Relaxed structures from a DFT study of a Si dangling bond (backed by three O) near the interface of nitrided SiO2 on Si(110)

They can include metastable forms and reference structures, such as a clean host or a free molecule. Learned potentials proposed many of the starting structures, and made any amorphous part.

A reaction's end (H5N8O68Si155, net moment 1 μB), relaxed in HSE06:
236
Lattice="10.8886 0 0 0 11.5491 0 -0.726 -0.4287 31.4864" pbc="T T T"
Si 1.328 7.777 0.548
Si 2.533 5.649 0.696
Si 7.738 1.768 0.88
Si 7.963 5.515 0.948
Si 6.678 7.494 0.942
Si 2.814 9.534 0.895
Si 6.539 11.328 0.941
Si 1.254 11.35 0.999
Si 2.352 1.894 1.079
Si 1.077 3.864 1.096
Si 7.967 9.45 1.052
Si 6.501 3.701 1.175
Si 10.784 7.616 2.61
Si 9.317 1.778 2.703
Si 3.828 5.714 2.742
Si 9.352 5.716 2.825
Si 3.794 1.777 2.949
Si 10.602 3.751 2.938
Si 5.302 7.539 2.858
Si 3.963 9.474 2.908
Si 9.365 9.495 2.917
Si 5.217 11.428 2.882
Si 10.73 11.418 2.889
Si 5.104 3.742 2.993
Si 7.977 1.808 4.677
Si 2.487 5.673 4.688
Si 1.137 7.589 4.655
Si 1.148 3.728 4.793
Si 6.614 3.746 4.783
Si 7.978 5.684 4.754
Si 6.613 7.578 4.794
Si 2.511 9.491 4.756
Si 7.973 9.498 4.808
Si 1.154 11.422 4.826
Si 6.626 11.438 4.761
Si 2.491 1.796 4.869
Si 9.319 1.812 6.635
Si 3.87 5.658 6.622
Si 10.679 7.588 6.621
Si 3.899 1.81 6.738
Si 5.254 3.743 6.698
Si 10.681 3.736 6.7
Si 9.327 5.66 6.681
Si 5.231 7.581 6.686
Si 3.878 9.507 6.676
Si 9.316 9.504 6.727
Si 5.251 11.428 6.687
Si 10.668 11.427 6.718
Si 1.158 -0.113 8.621
Si 2.525 1.808 8.646
Si 7.959 1.808 8.571
Si 1.164 3.731 8.602
Si 6.607 3.74 8.61
Si 2.516 5.66 8.555
Si 7.967 5.664 8.608
Si 1.155 7.585 8.557
Si 6.595 7.579 8.607
Si 2.514 9.511 8.593
Si 7.954 9.503 8.64
Si 6.6 11.429 8.622
Si -0.203 -0.116 10.535
Si 9.328 1.806 10.494
Si -0.199 3.732 10.511
Si 5.235 3.738 10.515
Si 3.87 5.661 10.484
Si 9.331 5.662 10.53
Si -0.197 7.588 10.503
Si 5.229 7.586 10.514
Si 3.871 9.509 10.516
Si 5.237 -0.12 10.553
Si 3.884 1.807 10.565
Si 9.326 9.508 10.554
Si 7.954 1.8 12.407
Si 1.161 3.726 12.425
Si 6.607 3.729 12.414
Si 2.514 5.664 12.405
Si 7.954 5.669 12.448
Si 1.154 7.59 12.438
Si 6.598 7.594 12.425
Si 2.523 9.515 12.443
Si 1.16 -0.115 12.454
Si 6.6 -0.118 12.483
Si 2.528 1.798 12.491
Si 7.965 9.51 12.481
Si 9.286 1.781 14.337
Si -0.271 3.721 14.283
Si 5.226 3.715 14.305
Si 3.918 5.662 14.291
Si 5.256 7.609 14.346
Si 3.911 9.542 14.348
Si -0.216 -0.115 14.359
Si 3.884 1.781 14.431
Si 9.309 5.667 14.378
Si -0.211 7.593 14.371
Si 9.327 9.519 14.409
Si 5.293 -0.118 14.46
Si 1.114 3.736 16.137
Si 2.492 5.627 16.134
Si 6.585 3.699 16.193
Si 1.272 7.614 16.201
Si 6.684 7.636 16.221
Si 2.54 9.574 16.242
Si 1.077 -0.128 16.318
Si 2.417 1.814 16.296
Si 7.944 1.794 16.275
Si 7.914 5.647 16.288
Si 8.073 9.521 16.411
Si 6.612 -0.163 16.464
Si 3.922 5.643 17.947
Si 5.211 7.57 17.993
Si 5.219 3.716 18.073
Si -0.168 3.782 18.062
Si 9.435 5.715 18.064
Si 0.006 7.513 18.135
Si 3.738 1.785 18.227
Si 9.318 1.881 18.169
Si 3.785 9.39 18.225
Si -0.264 -0.055 18.298
Si 5.075 -0.095 18.333
Si 9.483 9.389 18.366
O 0.923 3.976 19.296
O 6.315 4.015 19.298
H 8.454 1.948 19.38
O 3.199 5.83 19.414
O 2.748 8.914 19.43
O 5.917 7.478 19.47
O 0.701 0.259 19.591
O 9.068 5.942 19.68
N 0.654 7.101 19.748
O 8.623 9.047 19.735
O 5.611 0.403 19.863
N 3.149 1.418 19.883
Si 1.854 8.078 20.519
Si 1.649 1.058 20.618
Si 10.28 6.35 20.716
Si 4.602 1.291 20.825
Si 1.037 3.924 20.917
Si 5.985 4.042 20.891
Si 3.439 5.689 21.011
Si 5.906 7.142 21.043
O 4.941 2.846 21.101
O 0.894 2.351 21.271
N 5.181 5.552 21.309
Si 8.536 8.474 21.256
O 2.499 4.438 21.431
O 1.108 9.241 21.376
O 7.419 7.334 21.495
N -0.231 4.897 21.587
O 7.319 3.566 21.69
N 2.827 7.172 21.672
O 9.828 7.584 21.675
O 1.992 0.115 21.871
O 5.144 8.297 21.89
O 8.289 9.779 22.151
O 4.659 0.662 22.304
O 8.245 0.921 22.322
Si 1.708 10.225 22.5
Si 7.797 2.437 22.778
Si 3.801 8.129 22.77
O 3.077 9.546 23.032
Si 9.998 4.522 23.149
Si 8.045 11.037 23.112
O 9.162 3.123 23.342
O 8.979 5.684 23.629
Si 5.508 0.762 23.679
O 6.469 2.112 23.711
O 0.673 10.425 23.688
O 6.539 11.056 23.715
O 0.458 4.482 24.057
O 4.217 7.575 24.238
O 9.061 10.856 24.345
O 6.729 6.839 24.522
O 4.422 0.668 24.887
Si -0.338 10.616 24.9
Si 8.153 6.164 24.951
Si 5.309 6.987 25.285
Si 0.901 5.171 25.441
O 0.773 6.804 25.421
O 4.78 5.539 25.706
O 9.033 7.322 25.665
O 0.042 0.393 25.751
O -0.203 9.299 25.837
O 2.367 4.621 25.851
H 7.512 3.211 26.239
Si -0.378 7.723 26.156
Si 4.141 -0.065 26.305
O 4.996 10.139 26.324
H 7.804 2.587 26.521
O -0.261 4.725 26.478
Si 3.8 4.696 26.635
O 5.532 7.748 26.708
O 2.622 11.04 26.713
O 4.636 3.322 26.858
Si -0.431 0.778 27.246
O 8.973 0.133 27.398
Si 5.62 9.177 27.447
O 4.697 0.846 27.503
O -0.447 2.355 27.514
O 7.143 9.659 27.685
O -0.291 7.467 27.751
Si -0.207 3.909 27.854
Si 4.832 2.317 28.113
O 3.536 5.338 28.102
Si 1.906 10.714 28.145
O 0.624 0.124 28.291
O 1.49 9.176 28.411
Si 8.202 10.654 28.377
O 1.242 4.155 28.5
O 9.582 4.521 28.868
O 4.797 9.202 28.871
O 6.18 2.28 29.006
Si 0.677 7.878 28.974
O 9.338 9.729 29.049
O 3.628 2.724 29.091
Si 2.291 5.21 29.138
O 1.724 6.701 29.269
O 2.964 11.036 29.344
O 7.439 -0.002 29.482
O 8.582 2.39 29.821
Si 7.241 1.523 29.994
Si 3.992 9.988 30.057
Si 9.114 3.845 30.256
H 2.708 0.982 30.525
N -0.115 8.026 30.514
Si 3.424 3.11 30.645
Si 9.668 9.341 30.575
N 2.629 4.649 30.723
O 8.059 4.805 31.015
O 4.979 10.851 30.994
O 3.109 9.055 31.054
N 2.627 1.732 31.204
O -0.515 3.542 31.194
H 5.083 7.11 31.219
O 4.866 3.363 31.305
O 8.279 8.938 31.268
O -0.565 10.657 31.268

A reaction's end (H5N8O68Si155, net moment 1 μB), relaxed in HSE06:
236
Lattice="10.8886 0 0 0 11.5491 0 -0.726 -0.4287 31.4864" pbc="T T T"
Si 1.331 7.777 0.549
Si 2.537 5.65 0.697
Si 7.739 1.767 0.879
Si 7.965 5.514 0.947
Si 6.68 7.493 0.942
Si 2.815 9.534 0.896
Si 6.54 11.327 0.941
Si 1.256 11.35 1
Si 2.355 1.895 1.077
Si 1.081 3.865 1.096
Si 7.968 9.449 1.054
Si 6.504 3.7 1.176
Si 10.786 7.616 2.611
Si 9.319 1.778 2.703
Si 3.83 5.714 2.743
Si 9.354 5.716 2.824
Si 3.795 1.776 2.949
Si 10.604 3.751 2.938
Si 5.304 7.539 2.858
Si 3.965 9.474 2.908
Si 9.367 9.495 2.918
Si 5.219 11.428 2.882
Si 10.732 11.419 2.889
Si 5.105 3.742 2.993
Si 7.978 1.808 4.676
Si 2.489 5.673 4.689
Si 1.138 7.589 4.656
Si 1.149 3.727 4.793
Si 6.615 3.746 4.784
Si 7.979 5.684 4.754
Si 6.615 7.578 4.794
Si 2.512 9.491 4.756
Si 7.975 9.498 4.809
Si 1.156 11.422 4.826
Si 6.627 11.438 4.761
Si 2.492 1.796 4.869
Si 9.32 1.812 6.635
Si 3.871 5.657 6.622
Si 10.68 7.587 6.621
Si 3.899 1.81 6.738
Si 5.255 3.743 6.698
Si 10.682 3.736 6.7
Si 9.328 5.66 6.681
Si 5.231 7.581 6.686
Si 3.878 9.507 6.676
Si 9.317 9.504 6.728
Si 5.252 11.428 6.687
Si 10.668 11.427 6.718
Si 1.158 -0.113 8.621
Si 2.526 1.808 8.646
Si 7.959 1.808 8.57
Si 1.164 3.731 8.603
Si 6.607 3.74 8.61
Si 2.517 5.66 8.555
Si 7.967 5.664 8.607
Si 1.156 7.584 8.557
Si 6.595 7.579 8.606
Si 2.514 9.511 8.593
Si 7.954 9.503 8.64
Si 6.6 11.429 8.622
Si -0.203 -0.117 10.535
Si 9.327 1.806 10.494
Si -0.2 3.731 10.511
Si 5.235 3.738 10.514
Si 3.87 5.66 10.484
Si 9.331 5.662 10.53
Si -0.197 7.588 10.503
Si 5.228 7.585 10.514
Si 3.871 9.509 10.516
Si 5.236 -0.12 10.553
Si 3.884 1.807 10.565
Si 9.325 9.508 10.554
Si 7.953 1.799 12.407
Si 1.16 3.725 12.426
Si 6.606 3.729 12.414
Si 2.513 5.664 12.405
Si 7.953 5.669 12.448
Si 1.154 7.59 12.438
Si 6.597 7.594 12.425
Si 2.522 9.515 12.443
Si 1.159 -0.115 12.454
Si 6.599 -0.118 12.483
Si 2.527 1.798 12.491
Si 7.964 9.51 12.481
Si 9.285 1.78 14.337
Si -0.273 3.72 14.283
Si 5.224 3.714 14.305
Si 3.917 5.662 14.29
Si 5.255 7.608 14.345
Si 3.91 9.541 14.348
Si -0.217 -0.115 14.359
Si 3.883 1.78 14.431
Si 9.308 5.666 14.378
Si -0.212 7.593 14.371
Si 9.326 9.519 14.409
Si 5.292 -0.119 14.46
Si 1.112 3.735 16.137
Si 2.491 5.626 16.133
Si 6.583 3.698 16.193
Si 1.27 7.613 16.201
Si 6.682 7.635 16.22
Si 2.539 9.573 16.241
Si 1.075 -0.129 16.318
Si 2.416 1.813 16.296
Si 7.942 1.794 16.275
Si 7.912 5.647 16.288
Si 8.071 9.52 16.41
Si 6.61 -0.163 16.464
Si 3.92 5.641 17.947
Si 5.209 7.569 17.991
Si 5.217 3.714 18.073
Si -0.171 3.781 18.062
Si 9.432 5.715 18.063
Si 0.004 7.512 18.135
Si 3.735 1.784 18.228
Si 9.316 1.88 18.169
Si 3.784 9.388 18.224
Si -0.266 -0.056 18.298
Si 5.073 -0.096 18.334
Si 9.481 9.388 18.365
O 0.917 3.977 19.297
O 6.313 4.013 19.298
H 8.451 1.946 19.379
O 3.196 5.829 19.413
O 2.745 8.912 19.428
O 5.917 7.474 19.467
O 0.699 0.259 19.591
O 9.065 5.941 19.679
N 0.65 7.1 19.748
O 8.621 9.044 19.734
O 5.608 0.402 19.864
N 3.145 1.417 19.884
Si 1.851 8.078 20.518
Si 1.645 1.058 20.619
Si 10.277 6.35 20.716
Si 4.599 1.291 20.825
Si 1.032 3.924 20.918
Si 5.982 4.041 20.891
Si 3.436 5.688 21.01
Si 5.904 7.14 21.04
O 4.938 2.846 21.101
O 0.89 2.352 21.271
N 5.178 5.551 21.308
Si 8.533 8.472 21.255
O 2.494 4.438 21.431
O 1.105 9.241 21.374
O 7.416 7.331 21.494
N -0.237 4.897 21.589
O 7.315 3.566 21.691
N 2.824 7.172 21.67
O 9.824 7.583 21.676
O 1.985 0.116 21.873
O 5.141 8.298 21.883
O 8.284 9.778 22.149
O 4.655 0.664 22.306
O 8.238 0.92 22.316
Si 1.704 10.224 22.499
Si 7.794 2.436 22.776
Si 3.8 8.131 22.766
O 3.076 9.548 23.027
Si 8.041 11.036 23.108
Si 9.993 4.522 23.152
O 9.161 3.119 23.342
O 8.969 5.672 23.641
Si 5.506 0.761 23.68
O 6.469 2.111 23.714
O 0.672 10.417 23.691
O 6.535 11.055 23.714
O 0.456 4.482 24.056
O 4.217 7.578 24.234
O 9.059 10.859 24.34
O 6.732 6.845 24.524
O 4.421 0.669 24.888
Si -0.343 10.61 24.899
Si 8.144 6.162 24.95
Si 5.311 6.991 25.28
Si 0.904 5.17 25.439
O 0.773 6.802 25.421
O 4.781 5.543 25.701
O 9.031 7.291 25.683
O 0.041 0.385 25.751
O 2.371 4.619 25.848
H 7.865 5.029 25.84
O -0.22 9.29 25.833
Si -0.384 7.714 26.158
Si 4.142 -0.064 26.307
H 7.645 2.64 26.342
O 4.999 10.142 26.327
O -0.253 4.722 26.48
Si 3.804 4.698 26.632
O 5.53 7.749 26.706
O 2.624 11.04 26.715
O 4.645 3.326 26.857
Si -0.433 0.775 27.245
O 8.974 0.125 27.399
Si 5.619 9.176 27.448
O 4.697 0.849 27.504
O -0.449 2.353 27.509
O 7.144 9.654 27.689
O -0.288 7.465 27.754
Si -0.202 3.904 27.854
Si 4.837 2.32 28.112
O 3.537 5.338 28.098
Si 1.906 10.715 28.147
O 0.624 0.125 28.291
O 1.491 9.176 28.412
Si 8.202 10.649 28.378
O 1.245 4.15 28.505
O 9.583 4.516 28.865
O 4.796 9.201 28.871
O 6.189 2.284 28.999
Si 0.68 7.877 28.976
O 3.634 2.728 29.091
Si 2.294 5.209 29.138
O 9.339 9.725 29.051
O 1.727 6.7 29.27
O 2.965 11.036 29.346
O 7.439 -0.003 29.482
O 8.588 2.386 29.825
Si 7.245 1.522 29.993
Si 3.993 9.987 30.058
Si 9.117 3.844 30.256
H 2.713 0.982 30.526
N -0.112 8.025 30.516
Si 3.428 3.111 30.645
Si 9.67 9.339 30.577
N 2.634 4.65 30.724
O 8.06 4.803 31.014
O 4.981 10.849 30.994
O 3.11 9.054 31.055
N 2.63 1.732 31.203
O -0.511 3.546 31.194
H 5.085 7.11 31.219
O 4.87 3.362 31.304
O 8.282 8.935 31.271
O -0.563 10.656 31.268
